Relaxed structures: I4/mmm In(101) on Cmcm Zr3AlN(001)

4 cells of In(101) on 2 of Zr3AlN(001), with [11-1] along [100]; the film is strained by +1.3% and +0.4% in the plane and −1.3% along its normal. The learned potential PET-MAD placed the film on the substrate, for up to three pairs of terminations. DFT then relaxed up to 6 Å on each side of the interface, with the rest of the substrate held and the rest of the film rigid, and the same atoms of each slab alone.

The interface (6 Al, 20 In, 6 N and 18 Zr atoms), relaxed in r2SCAN+rVV10:
50
Lattice="3.3612 0 0 0 11.5269 0 0 0 38.4" pbc="T T F"
Al 3.361 2.862 6.928
Al 1.68 8.626 6.928
Zr 1.677 5.264 7.14
Zr 3.358 11.027 7.14
Zr 1.678 1.478 8.871
Zr 3.359 7.241 8.871
N 1.678 5.746 9.275
N 3.358 11.509 9.275
Zr 3.359 4.288 9.633
Zr 1.678 10.052 9.633
Zr 0 0.529 11.483
Al 1.68 2.848 11.502
Zr 1.681 6.293 11.483
Al 0 8.612 11.502
Zr 0 4.301 13.343
Zr 1.681 10.064 13.343
N 0 0 13.725
N 1.681 5.763 13.725
Zr 1.68 1.462 14.131
Zr 0 7.23 14.13
Zr 1.681 5.222 15.939
Zr 3.361 10.977 15.944
Al 0 2.905 16.006
Al 1.68 8.66 16.011
Zr 1.681 1.432 17.855
Zr 3.36 7.197 17.86
N 1.679 5.745 18.144
N 0 11.521 18.145
Zr 3.359 4.327 18.611
Zr 1.68 10.087 18.615
In 1.663 2.797 20.702
In 0.009 8.541 20.73
In 0 0.201 20.801
In 1.67 5.894 20.903
In 1.564 8.783 23.408
In 1.482 2.986 23.633
In 3.185 5.955 23.673
In 3.142 0.081 23.768
In 1.435 1.04 26.271
In 3.116 3.922 26.271
In 1.435 6.804 26.271
In 3.116 9.686 26.271
In 3.138 1.994 28.861
In 1.458 4.876 28.861
In 3.138 7.758 28.861
In 1.458 10.639 28.861
In 3.159 0.055 31.547
In 1.478 2.937 31.547
In 3.159 5.819 31.547
In 1.478 8.7 31.547

The slab of Cmcm Zr3AlN(001) alone (6 Al, 6 N and 18 Zr atoms), relaxed in r2SCAN+rVV10:
30
Lattice="3.3612 0 0 0 11.5269 0 0 0 25.6" pbc="T T F"
Al 3.361 2.862 7.014
Al 1.68 8.626 7.014
Zr 1.677 5.264 7.226
Zr 3.358 11.027 7.226
Zr 1.678 1.478 8.957
Zr 3.359 7.241 8.957
N 1.678 5.746 9.361
N 3.358 11.509 9.361
Zr 3.359 4.288 9.719
Zr 1.678 10.052 9.719
Zr 0 0.529 11.569
Al 1.68 2.848 11.588
Zr 1.681 6.293 11.569
Al 0 8.612 11.588
Zr 0 4.301 13.43
Zr 1.681 10.064 13.43
N 0 0 13.811
N 1.681 5.763 13.811
Zr 1.681 1.47 14.197
Zr 0 7.233 14.197
Zr 1.681 5.232 16.045
Zr 0 10.996 16.045
Al 0 2.882 16.077
Al 1.681 8.645 16.077
Zr 1.68 1.41 17.924
Zr 3.361 7.173 17.924
N 1.681 5.706 18.363
N 0 11.469 18.363
Zr 0.001 4.277 18.601
Zr 1.681 10.041 18.601

The strained slab of I4/mmm In(101) alone (20 In atoms), relaxed in r2SCAN+rVV10:
20
Lattice="3.3612 0 0 0 11.5269 0 0 0 24" pbc="T T F"
In 3.068 2.162 6.711
In 1.4 5.044 6.708
In 3.072 7.926 6.708
In 1.411 10.807 6.711
In 3.088 0.312 9.405
In 1.397 3.194 9.404
In 3.084 6.074 9.403
In 1.401 8.956 9.404
In 1.394 1.191 11.989
In 3.075 4.073 11.989
In 1.394 6.955 11.989
In 3.075 9.836 11.989
In 3.097 2.145 14.579
In 1.417 5.027 14.579
In 3.097 7.909 14.579
In 1.417 10.79 14.579
In 3.118 0.206 17.265
In 1.437 3.088 17.265
In 3.118 5.969 17.265
In 1.437 8.851 17.265

The interface (6 Al, 20 In, 6 N and 18 Zr atoms), relaxed in r2SCAN+rVV10:
50
Lattice="3.3612 0 0 0 11.5269 0 0 0 38.4" pbc="T T F"
Zr 3.36 4.277 7.059
Zr 1.68 10.04 7.059
N 1.675 5.654 7.291
N 3.355 11.417 7.291
Zr 1.678 1.387 7.743
Zr 3.358 7.151 7.743
Al 0.002 2.875 9.561
Zr 1.681 5.211 9.618
Al 1.682 8.638 9.561
Zr 0.001 10.974 9.618
Zr 1.68 1.462 11.448
Zr 3.36 7.225 11.448
N 0 0 11.834
N 1.681 5.763 11.834
Zr 0 4.301 12.216
Zr 1.681 10.064 12.216
Zr 3.36 0.531 14.067
Al 1.681 2.852 14.071
Zr 1.681 6.291 14.071
Al 0 8.612 14.07
Zr 0 4.316 15.948
Zr 1.681 10.08 15.941
N 1.684 5.756 16.313
N 3.359 11.523 16.304
Zr 1.675 1.493 16.683
Zr 0.005 7.254 16.686
Al 3.356 2.922 18.483
Zr 1.688 5.278 18.55
Al 1.686 8.685 18.479
Zr 3.354 11.042 18.535
In 1.67 1.469 20.327
In 0.014 7.242 20.329
In 0.078 4.212 21.042
In 1.606 9.982 21.007
In 0.737 1.992 23.291
In 0.589 7.752 23.322
In 2.218 4.938 23.601
In 2.444 10.706 23.651
In 2.347 2.778 26.128
In 0.666 5.66 26.128
In 2.347 8.542 26.128
In 0.666 11.423 26.128
In 2.369 0.85 28.719
In 0.689 3.732 28.719
In 2.369 6.614 28.719
In 0.689 9.495 28.719
In 0.709 1.793 31.405
In 2.39 4.675 31.405
In 0.709 7.556 31.405
In 2.39 10.438 31.405

The slab of Cmcm Zr3AlN(001) alone (6 Al, 6 N and 18 Zr atoms), relaxed in r2SCAN+rVV10:
30
Lattice="3.3612 0 0 0 11.5269 0 0 0 25.6" pbc="T T F"
Zr 3.36 4.277 7.019
Zr 1.68 10.04 7.019
N 1.675 5.654 7.251
N 3.355 11.417 7.251
Zr 1.678 1.387 7.703
Zr 3.358 7.151 7.703
Al 0.002 2.875 9.522
Al 1.682 8.638 9.522
Zr 1.681 5.211 9.578
Zr 0.001 10.974 9.578
Zr 1.68 1.462 11.408
Zr 3.36 7.225 11.408
N 0 0 11.794
N 1.681 5.763 11.794
Zr 0 4.301 12.176
Zr 1.681 10.064 12.176
Zr 0 0.517 14.033
Al 1.681 2.836 14.033
Zr 1.681 6.281 14.033
Al 0 8.599 14.033
Zr 0 4.303 15.887
Zr 1.681 10.066 15.887
N 1.681 5.755 16.256
N 0 11.518 16.256
Zr 1.681 1.495 16.659
Zr 0 7.259 16.659
Zr 1.681 5.285 18.404
Zr 0 11.049 18.404
Al 0.001 2.916 18.596
Al 1.681 8.68 18.596
